Relaxed structures: P63/mmc Ti(10-10) on R-3c GaF3(10-14)

5 cells of Ti(10-10) on 2 of GaF3(10-14), with [0001] along [1-210]; the film is strained by +4.1% and −3.1% in the plane and +0.3% along its normal. The learned potential PET-MAD placed the film on the substrate, for up to three pairs of terminations. DFT then relaxed up to 6 Å on each side of the interface, with the rest of the substrate held and the rest of the film rigid, and the same atoms of each slab alone.

The interface (F84Ga28Ti50), relaxed in r2SCAN+rVV10:
162
Lattice="4.8291 0 0 0 14.2005 0 0 0 44.8" pbc="T T F"
F 0.884 5.488 7.236
F 0.884 12.588 7.236
F 3.912 1.962 7.271
F 3.912 9.062 7.271
Ga 4.777 1.603 8.724
Ga 0.054 5.149 8.715
Ga 4.777 8.704 8.724
Ga 0.054 12.249 8.715
F 0.667 3.361 8.822
F 4.177 6.912 8.82
F 0.667 10.461 8.822
F 4.177 14.012 8.82
F 1.535 1.047 9.561
F 3.299 4.604 9.561
F 1.535 8.147 9.561
F 3.299 11.704 9.561
F 3.895 1.953 10.344
F 0.94 5.499 10.332
F 3.895 9.053 10.344
F 0.94 12.599 10.332
Ga 2.387 1.333 11.258
F 1.767 3.12 11.282
Ga 2.441 4.882 11.258
F 3.059 6.669 11.284
Ga 2.387 8.433 11.258
F 1.767 10.22 11.282
Ga 2.441 11.982 11.258
F 3.059 13.769 11.284
F 0.863 0.761 12.187
F 3.971 4.313 12.182
F 0.863 7.862 12.187
F 3.971 11.413 12.182
F 3.293 1.643 12.901
F 1.536 5.193 12.901
F 3.293 8.743 12.901
F 1.536 12.293 12.901
Ga 0 1.063 13.843
F 0.657 2.838 13.843
Ga 0 4.613 13.843
F 4.172 6.388 13.843
Ga 0 8.163 13.843
F 0.657 9.938 13.843
Ga 0 11.713 13.843
F 4.172 13.488 13.843
F 1.536 0.483 14.785
F 3.293 4.033 14.785
F 1.536 7.583 14.785
F 3.293 11.133 14.785
F 3.951 1.377 15.49
F 0.879 4.927 15.49
F 3.95 8.477 15.49
F 0.879 12.027 15.49
Ga 2.415 0.797 16.432
F 1.757 2.572 16.432
Ga 2.415 4.347 16.432
F 3.072 6.122 16.432
Ga 2.415 7.897 16.432
F 1.757 9.672 16.432
Ga 2.415 11.447 16.432
F 3.072 13.222 16.432
F 0.879 0.217 17.374
F 3.951 3.767 17.374
F 0.879 7.317 17.374
F 3.95 10.867 17.374
F 3.293 1.111 18.079
F 1.536 4.661 18.079
F 3.293 8.211 18.079
F 1.536 11.762 18.079
Ga 0 0.531 19.021
F 0.657 2.306 19.021
Ga 0 4.081 19.021
F 4.172 5.856 19.021
Ga 0 7.632 19.021
F 0.657 9.407 19.021
Ga 0 11.182 19.021
F 4.172 12.957 19.021
F 3.284 3.508 19.93
F 1.509 14.114 19.941
F 1.533 7.056 19.976
F 3.327 10.627 19.987
F 3.896 0.83 20.645
F 0.89 4.401 20.66
F 3.958 7.924 20.658
F 0.921 11.493 20.662
Ga 2.317 0.276 21.575
F 1.693 2.038 21.55
Ga 2.425 3.797 21.581
Ga 2.424 7.369 21.616
F 1.804 9.169 21.564
Ga 2.456 10.922 21.628
F 3.079 5.57 21.662
F 3.071 12.74 21.651
F 3.985 3.16 22.441
F 0.76 13.894 22.548
F 0.93 6.749 22.582
F 3.982 10.459 22.629
F 3.103 0.595 23.238
F 3.308 7.738 23.217
F 1.624 3.977 23.28
F 1.654 11.365 23.282
F 0.886 8.985 23.992
Ga 4.408 13.642 24.041
Ga 4.777 3.522 24.172
Ga 0.085 7.247 24.25
Ga 0.168 10.714 24.3
F 0.237 1.205 24.786
F 2.793 5.32 25.858
F 2.715 2.416 25.977
F 2.73 10.851 26.003
F 2.809 8.237 26.063
F 1.29 12.652 26.319
F 0.401 5.216 26.37
Ti 4.151 12.286 26.39
Ti 4.172 1.038 26.599
Ti 3.904 3.804 26.828
Ti 4.035 6.787 26.788
Ti 4.111 9.595 26.94
Ti 1.839 5.343 27.705
Ti 1.52 8.173 27.684
Ti 1.563 11.04 27.682
Ti 1.624 2.323 27.753
Ti 1.478 13.879 27.899
Ti 3.878 13.745 29.034
Ti 3.984 2.338 29.307
Ti 3.954 10.961 29.346
Ti 3.974 5.247 29.44
Ti 3.904 8.061 29.387
Ti 1.542 3.813 30.208
Ti 1.498 9.544 30.213
Ti 1.517 12.402 30.246
Ti 1.514 0.973 30.324
Ti 1.507 6.671 30.251
Ti 3.958 0.989 31.873
Ti 3.958 3.829 31.873
Ti 3.958 6.669 31.873
Ti 3.958 9.509 31.873
Ti 3.958 12.349 31.873
Ti 1.546 2.415 32.771
Ti 1.546 5.255 32.771
Ti 1.546 8.095 32.771
Ti 1.546 10.936 32.771
Ti 1.546 13.776 32.771
Ti 3.95 2.408 34.419
Ti 3.95 5.248 34.419
Ti 3.95 8.088 34.419
Ti 3.95 10.928 34.419
Ti 3.95 13.768 34.419
Ti 1.537 0.993 35.301
Ti 1.537 3.833 35.301
Ti 1.537 6.673 35.301
Ti 1.537 9.513 35.301
Ti 1.537 12.353 35.301
Ti 3.951 0.981 36.823
Ti 3.951 3.821 36.823
Ti 3.951 6.661 36.823
Ti 3.951 9.501 36.823
Ti 3.951 12.341 36.823
Ti 1.531 2.41 37.663
Ti 1.531 5.25 37.663
Ti 1.531 8.09 37.663
Ti 1.531 10.93 37.663
Ti 1.531 13.77 37.663

The strained slab of P63/mmc Ti(10-10) alone (Ti50), relaxed in r2SCAN+rVV10:
50
Lattice="4.8291 0 0 0 14.2005 0 0 0 24" pbc="T T F"
Ti 3.917 1.01 6.595
Ti 3.934 3.852 6.595
Ti 3.924 6.69 6.596
Ti 3.928 9.532 6.596
Ti 3.925 12.371 6.595
Ti 1.528 2.432 7.471
Ti 1.527 5.272 7.47
Ti 1.53 8.113 7.47
Ti 1.527 10.952 7.471
Ti 1.533 13.793 7.47
Ti 3.943 2.43 8.953
Ti 3.941 5.27 8.955
Ti 3.946 8.11 8.954
Ti 3.941 10.95 8.955
Ti 3.948 13.79 8.954
Ti 1.534 1.012 9.92
Ti 1.531 3.852 9.92
Ti 1.531 6.692 9.919
Ti 1.532 9.533 9.92
Ti 1.534 12.373 9.919
Ti 3.948 1.008 11.548
Ti 3.948 3.848 11.548
Ti 3.948 6.688 11.548
Ti 3.948 9.528 11.548
Ti 3.948 12.368 11.548
Ti 1.536 2.434 12.446
Ti 1.536 5.274 12.446
Ti 1.536 8.114 12.446
Ti 1.536 10.955 12.446
Ti 1.536 13.795 12.446
Ti 3.939 2.427 14.095
Ti 3.939 5.267 14.095
Ti 3.939 8.107 14.095
Ti 3.939 10.947 14.095
Ti 3.939 13.787 14.095
Ti 1.527 1.012 14.976
Ti 1.527 3.852 14.976
Ti 1.527 6.692 14.976
Ti 1.527 9.532 14.976
Ti 1.527 12.372 14.976
Ti 3.941 1 16.498
Ti 3.941 3.84 16.498
Ti 3.941 6.68 16.498
Ti 3.941 9.52 16.498
Ti 3.941 12.36 16.498
Ti 1.521 2.429 17.338
Ti 1.521 5.269 17.338
Ti 1.521 8.109 17.338
Ti 1.521 10.949 17.338
Ti 1.521 13.789 17.338
